Relaxed point defects in ScTi4N4 (C2/m)

Each is one defect in a periodic cell, named by the atoms that it adds and removes. Nearby atoms may have rearranged, and its site needn't be the most stable one. Unless it was free, the lattice is the bulk crystal's, which may come from another functional.

Cu in place of one Sc atom (CuN32Sc7Ti32), relaxed in r2SCAN:
72
Lattice="3.7047 -6.0621 -6.4231 -7.4093 0 12.8461 -10.0957 0 0.0492" pbc="T T T"
N -2.775 -6.06 -5.724
Ti 0.923 -6.06 -5.142
N -5.406 -6.06 -4.404
N -0.406 -4.539 -4.424
Ti -1.726 -6.06 -3.883
Ti -6.742 -4.582 -3.91
Ti -4.658 -6.06 -2.466
Ti 0.353 -4.539 -2.497
Ti -4.66 -3.036 -2.49
N -0.95 -6.06 -1.957
N -5.979 -4.55 -1.95
N -0.95 -3.011 -1.947
Ti -7.292 -6.06 -1.234
Ti -2.245 -4.535 -1.219
Ti -7.278 -3.048 -1.237
Ti -2.224 -1.487 -1.186
N -3.612 -6.06 -0.651
N -8.669 -4.539 -0.653
N -3.615 -3.028 -0.655
N -8.637 -1.532 -0.68
Sc -5.046 -4.544 0.026
Sc -5.045 -1.513 0.026
Sc -10.093 -6.06 0.05
Sc -10.095 -2.987 0.051
N -6.479 -6.06 0.703
N -1.422 -4.539 0.704
N -6.476 -3.027 0.706
N -1.457 -1.53 0.731
Ti -7.863 -1.493 1.243
Ti -2.8 -6.06 1.286
Ti -7.846 -4.536 1.27
Ti -2.812 -3.047 1.288
N -9.141 -6.06 2.009
N -4.113 -4.551 2.001
N -9.142 -3.012 1.999
N -4.111 -1.519 1.999
Ti -5.433 -6.06 2.519
Ti -10.444 -4.538 2.548
Ti -5.431 -3.036 2.542
Ti -10.447 -1.476 2.513
Ti -8.363 -6.06 3.935
Ti -8.365 -3.022 3.933
Ti -3.351 -1.52 3.926
Ti -3.353 -4.58 3.96
N -4.689 -6.06 4.458
N -9.685 -4.539 4.476
N -4.655 -3.047 4.476
N -9.684 -1.508 4.473
Ti -11.007 -6.06 5.191
Ti -5.929 -4.571 5.237
Ti -10.983 -3.01 5.186
Ti -5.95 -1.523 5.205
N -12.342 -4.526 5.743
N -7.315 -6.06 5.776
N -7.319 -3.031 5.769
N -12.374 -1.519 5.77
Sc -8.749 -4.545 6.449
Sc -8.75 -1.514 6.449
Cu -13.709 -6.06 6.466
Sc -13.8 -3.071 6.474
N -10.18 -3.031 7.129
N -5.127 -1.519 7.127
N -5.161 -4.529 7.154
Ti -11.568 -4.566 7.666
Ti -6.517 -3.012 7.712
Ti -11.551 -1.523 7.693
N -12.847 -3.046 8.422
N -7.818 -1.507 8.424
Ti -9.135 -3.022 8.966
Ti -14.149 -1.521 8.971
Ti -7.057 -1.479 10.383
N -13.39 -1.519 10.899

Cu in place of one Ti atom (CuN32Sc8Ti31), relaxed in r2SCAN:
72
Lattice="3.7047 -6.0621 -6.4231 -7.4093 0 12.8461 -10.0957 0 0.0492" pbc="T T T"
N -0.4 -4.538 -4.435
Ti -6.737 -4.594 -3.835
Ti 0.359 -4.541 -2.498
Ti -4.733 -3.067 -2.467
N -0.958 -3.03 -1.959
N -6.083 -4.475 -1.923
Ti -2.255 -4.569 -1.22
Ti -7.33 -2.991 -1.19
Ti -2.264 -1.523 -1.242
N -3.632 -3.051 -0.679
N -8.673 -4.543 -0.641
N -8.69 -1.504 -0.632
Sc -5.046 -4.574 -0.013
Sc -0.013 -3.019 0.013
Sc -5.052 -1.523 0.026
N -1.427 -4.546 0.703
N -6.484 -3.031 0.717
N -1.439 -1.514 0.694
N -6.478 0 0.712
Ti -7.844 -4.543 1.276
Ti -2.804 -3.034 1.281
Ti -7.858 -1.492 1.297
Ti -2.797 0 1.26
N -4.112 -4.549 1.976
N -9.153 -3.012 2.028
N -4.105 -1.524 1.988
N -9.162 0 1.991
Ti -5.424 -3.035 2.529
Ti -5.386 0 2.525
Ti -10.458 -4.544 2.555
Ti -10.442 -1.468 2.589
Cu -7.766 0 3.668
Ti -3.35 -4.55 3.916
Ti -3.345 -1.521 3.925
Ti -8.438 -2.995 3.956
N -9.705 -4.544 4.487
N -4.663 -3.032 4.464
N -9.788 -1.587 4.501
N -4.64 0 4.469
Ti -5.969 -4.539 5.181
Ti -11.035 -3.071 5.234
Ti -5.96 -1.493 5.203
Ti -11 0 5.188
N -7.337 -3.011 5.745
N -12.394 -4.558 5.791
N -12.378 -1.519 5.782
N -7.282 0 5.83
Sc -8.756 -4.539 6.449
Sc -3.718 -3.043 6.436
Sc -8.75 -1.488 6.41
Sc -13.799 0 6.481
N -5.144 -4.548 7.117
N -10.188 -3.031 7.14
N -5.131 -1.517 7.126
N -10.18 0 7.113
Ti -11.563 -4.57 7.72
Ti -6.508 -3.028 7.704
Ti -11.548 -1.52 7.699
Ti -6.488 0 7.73
N -7.817 -1.513 8.399
N -12.851 0 8.439
N -12.858 -3.05 8.451
Ti -9.127 0 8.943
Ti -9.128 -3.027 8.952
Ti -14.163 -1.518 8.978
Ti -7.055 -1.512 10.339
Ti -12.098 0 10.365
N -13.41 -1.518 10.91
N -8.377 0 10.883
Ti -14.71 0 11.626
N -11.036 0 12.179
Sc -7.43 0 12.829

Cu in place of one N atom (CuN31Sc8Ti32), relaxed in r2SCAN:
72
Lattice="3.7047 -6.0621 -6.4231 -7.4093 0 12.8461 -10.0957 0 0.0492" pbc="T T T"
N -0.354 -4.542 -4.43
Ti -6.786 -4.552 -3.865
Ti 0.423 -4.527 -2.489
Ti -4.691 -3.034 -2.499
N -5.974 -4.556 -1.953
N -0.951 -3.035 -1.968
Ti -2.243 -4.547 -1.214
Ti -7.307 -3.026 -1.239
Ti -2.25 -1.514 -1.242
N -3.606 -3.046 -0.676
N -8.655 -4.557 -0.632
N -8.691 -1.551 -0.649
Sc -5.045 -4.556 0.014
Sc -0.029 -3.049 -0.008
Sc -4.979 -1.577 -0.016
N -1.431 -4.56 0.705
N -6.488 -3.069 0.699
N -1.426 -1.516 0.683
Cu -6.584 0 0.923
Ti -7.833 -4.57 1.277
Ti -2.793 -3.038 1.284
Ti -7.942 -1.71 1.301
Ti -2.784 0 1.25
N -4.115 -4.545 1.987
N -9.208 -3.076 2.014
N -4.058 -1.52 1.993
N -9.194 0 2.009
Ti -5.431 -2.983 2.523
Ti -10.477 -4.562 2.558
Ti -10.491 -1.51 2.558
Ti -5.216 0 2.709
Ti -3.361 -4.531 3.906
Ti -8.396 -3.028 3.924
Ti -3.282 -1.536 3.934
Ti -8.322 0 3.873
N -9.703 -4.546 4.485
N -4.656 -3.027 4.455
N -9.679 -1.506 4.47
N -4.578 0 4.541
Ti -5.955 -4.548 5.181
Ti -11.012 -3.036 5.184
Ti -5.948 -1.515 5.209
Ti -10.985 0 5.195
N -7.31 -3.016 5.747
N -12.395 -4.511 5.774
N -12.359 -1.505 5.791
N -7.314 0 5.757
Sc -8.684 -4.485 6.407
Sc -3.733 -3.013 6.415
Sc -8.749 -1.507 6.437
Sc -13.783 0 6.493
N -5.131 -4.546 7.106
N -10.192 -2.993 7.122
N -5.136 -1.502 7.128
N -10.171 0 7.132
Ti -11.647 -4.352 7.724
Ti -6.498 -3.024 7.707
Ti -11.538 -1.493 7.7
Ti -6.499 0 7.691
N -12.912 -2.986 8.437
N -7.819 -1.517 8.41
N -12.847 0 8.444
Ti -9.135 -3.079 8.946
Ti -14.182 -1.5 8.981
Ti -9.12 0 8.952
Ti -7.066 -1.531 10.329
Ti -12.106 0 10.372
N -13.408 -1.516 10.908
N -8.358 0 10.876
Ti -14.79 0 11.424
N -11.012 0 12.172
Sc -17.48 0 12.881
